Relaxed surfaces of HfSnO4 (Pmma)

Miller indices refer to the conventional cell with roughly a = 6.8 Å, b = 3.2 Å, c = 13.6 Å. A slab's termination, or an adsorbate's site, needn't be the most stable one. Unless it was free, the lattice is the bulk crystal's, which may come from another functional.

A (100) slab (8 Hf, 32 O and 8 Sn atoms), relaxed in r2SCAN:
48
Lattice="3.2099 0 0 0 13.5833 0 0 0 27.8291" pbc="T T F"
O 1.605 11.838 7.362
O 1.605 5.149 7.46
Hf 0 11.899 8.481
O 0 0.432 8.644
Sn 0 5.093 8.619
O 0 2.972 8.703
O 0 9.749 8.717
O 0 7.231 8.763
Hf 1.605 1.71 9.002
Sn 1.605 8.481 9.022
O 1.605 11.888 10.023
O 1.605 5.087 10.08
O 1.605 1.694 10.94
O 1.605 8.495 11.014
Hf 1.605 11.871 12.001
Sn 1.605 5.112 12.098
O 0 3.773 12.197
O 0 6.436 12.212
O 0 10.534 12.201
O 0 13.209 12.17
Hf 0 1.7 12.386
Sn 0 8.487 12.362
O 1.605 1.687 13.615
O 1.605 8.489 13.638
O 1.605 5.094 14.191
O 1.605 11.896 14.214
Hf 0 11.883 15.443
Sn 0 5.097 15.468
O 0 3.049 15.628
O 0 7.147 15.617
O 0 9.811 15.632
O 0 0.375 15.659
Sn 1.605 8.471 15.731
Hf 1.605 1.712 15.828
O 1.605 5.089 16.815
O 1.605 11.889 16.889
O 1.605 8.496 17.75
O 1.605 1.695 17.806
Sn 1.605 5.102 18.807
Hf 1.605 11.874 18.827
O 0 3.834 19.112
O 0 6.353 19.066
O 0 10.611 19.126
Sn 0 8.49 19.21
O 0 13.152 19.185
Hf 0 1.684 19.348
O 1.605 8.434 20.369
O 1.605 1.745 20.467

A (001) slab (4 Hf, 16 O and 4 Sn atoms), relaxed in r2SCAN:
24
Lattice="3.2099 0 0 0 6.7916 0 0 0 27.8442" pbc="T T F"
O 0 5.094 7.378
Sn 1.605 5.094 8.534
O 1.605 0.437 8.684
O 1.605 2.959 8.684
Sn 0 1.698 8.982
O 0 5.094 10.02
O 0 1.698 10.963
Hf 0 5.094 12.039
O 1.605 3.766 12.176
O 1.605 6.421 12.176
Hf 1.605 1.698 12.362
O 0 1.698 13.627
O 0 5.094 14.217
Hf 1.605 5.094 15.482
O 1.605 0.37 15.668
O 1.605 3.026 15.668
Hf 0 1.698 15.805
O 0 5.094 16.881
O 0 1.698 17.824
Sn 0 5.094 18.862
O 1.605 3.832 19.16
O 1.605 6.355 19.16
Sn 1.605 1.698 19.31
O 0 1.698 20.467

A (102) slab (12 Hf, 48 O and 12 Sn atoms), relaxed in r2SCAN with the first 32 atoms held:
72
Lattice="3.2099 0 0 0 19.2096 0 0 0 28.9036" pbc="T T F"
O 0 1.462 11.783
O 0 6.249 11.799
O 0 11.078 11.771
O 0 15.892 11.76
O 1.605 3.86 12.319
O 1.605 8.665 12.317
O 1.605 13.48 12.304
O 1.605 18.284 12.302
Sn 0 0.007 13.238
Hf 0 14.413 13.239
Sn 0 4.795 13.252
Hf 0 9.599 13.25
O 1.605 0.942 14.17
O 1.605 5.728 14.187
O 1.605 10.533 14.185
O 1.605 15.348 14.173
O 0 3.341 14.707
O 0 8.12 14.73
O 0 12.934 14.718
O 0 17.764 14.691
Sn 1.605 2.418 15.629
Hf 1.605 16.822 15.633
Sn 1.605 7.187 15.663
Hf 1.605 11.993 15.659
O 0 1.485 16.562
O 0 6.264 16.585
O 0 11.051 16.601
O 0 15.881 16.574
O 1.605 3.877 17.105
O 1.605 8.662 17.122
O 1.605 13.467 17.119
O 1.605 18.282 17.107
O 1.605 8.867 7.445
O 1.605 13.806 7.392
O 1.605 18.606 7.415
O 1.605 4.055 7.471
Hf 0 4.659 8.444
Hf 0 9.468 8.43
Sn 0 14.383 8.44
Sn 0 19.176 8.46
O 1.605 1.077 9.335
O 1.605 5.859 9.295
O 1.605 10.672 9.267
O 1.605 15.5 9.302
O 0 8.168 9.934
O 0 13.014 9.92
O 0 3.365 9.961
O 0 17.813 9.951
Hf 1.605 7.16 10.845
Hf 1.605 11.994 10.804
Sn 1.605 16.831 10.841
Sn 1.605 2.387 10.887
Sn 0 4.803 18.04
Sn 0 9.583 18.043
Hf 0 14.384 18.044
Hf 0 19.2 18.055
O 1.605 5.813 18.895
O 1.605 10.562 18.943
O 1.605 1.001 18.961
O 1.605 15.362 18.998
O 0 3.518 19.583
O 0 8.262 19.59
O 0 13.017 19.578
O 0 17.886 19.595
Hf 1.605 2.341 20.432
Sn 1.605 7.125 20.424
Sn 1.605 11.888 20.465
Hf 1.605 16.702 20.472
O 0 1.763 21.428
O 0 6.522 21.457
O 0 11.307 21.505
O 0 16.131 21.467

A (201) slab (16 Hf, 64 O and 16 Sn atoms), relaxed in r2SCAN:
96
Lattice="3.2099 0 0 0 28.0027 0 0 0 31.5684" pbc="T T F"
O 1.605 1.14 7.441
Hf 0 1.051 8.573
O 0 27.084 9.04
O 1.605 22.257 9.117
O 0 24.654 9.794
Hf 1.605 25.905 9.793
O 1.605 1.482 9.98
O 1.605 4.889 10.024
O 0 9.842 10.051
Sn 0 22.546 10.244
Sn 1.605 8.728 10.551
O 0 7.362 10.651
O 1.605 15.724 10.652
O 0 20.518 10.879
Sn 0 5.333 11.12
O 0 18.071 11.463
Sn 1.605 19.367 11.455
O 1.605 22.937 11.641
O 1.605 26.426 11.638
O 0 3.302 11.823
Hf 0 15.923 11.753
Hf 1.605 2.065 11.914
O 0 0.714 12.359
O 0 13.896 12.409
O 1.605 5.709 12.526
O 1.605 9.125 12.556
Hf 1.605 12.763 13.078
Hf 0 26.817 13.073
O 0 11.446 13.153
O 1.605 16.325 13.238
O 1.605 19.885 13.374
O 0 24.73 13.365
Sn 1.605 23.424 13.612
Sn 0 9.454 13.817
O 0 22.164 14.038
O 1.605 2.461 14.06
O 0 7.473 14.327
O 1.605 27.081 14.264
Sn 1.605 6.163 14.476
Sn 0 20.216 14.687
O 0 4.857 14.856
O 1.605 13.3 14.933
O 1.605 9.904 15.042
O 0 18.198 15.008
Hf 0 2.838 15.219
Hf 1.605 16.846 15.15
O 0 15.61 15.633
O 1.605 23.947 15.643
O 0 0.862 15.936
O 1.605 20.528 15.926
Hf 0 13.634 16.349
Hf 1.605 27.629 16.418
O 1.605 6.568 16.527
O 1.605 3.172 16.636
O 0 26.277 16.56
O 0 11.615 16.712
Sn 0 24.258 16.881
Sn 1.605 10.309 17.093
O 0 8.999 17.241
O 1.605 17.394 17.304
O 1.605 14.011 17.508
O 0 22.311 17.53
Sn 0 7.018 17.752
Sn 1.605 21.051 17.956
O 0 19.745 18.203
O 1.605 24.59 18.194
O 1.605 0.147 18.331
O 0 5.026 18.415
Hf 1.605 3.709 18.49
Hf 0 17.658 18.495
O 1.605 7.347 19.012
O 1.605 10.763 19.043
O 0 2.576 19.159
O 0 15.758 19.21
O 0 13.17 19.745
Hf 1.605 14.407 19.654
Hf 0 0.549 19.815
O 1.605 18.049 19.93
O 1.605 21.537 19.928
Sn 1.605 25.108 20.113
O 0 26.404 20.105
Sn 0 11.139 20.448
O 0 23.957 20.689
O 1.605 0.748 20.916
O 0 9.11 20.917
Sn 1.605 7.744 21.018
Sn 0 21.929 21.324
O 0 6.63 21.517
O 1.605 11.583 21.545
O 1.605 14.99 21.588
Hf 1.605 18.57 21.775
O 0 19.821 21.774
O 0 17.391 22.529
O 1.605 22.218 22.451
Hf 0 15.421 22.995
O 1.605 15.332 24.128
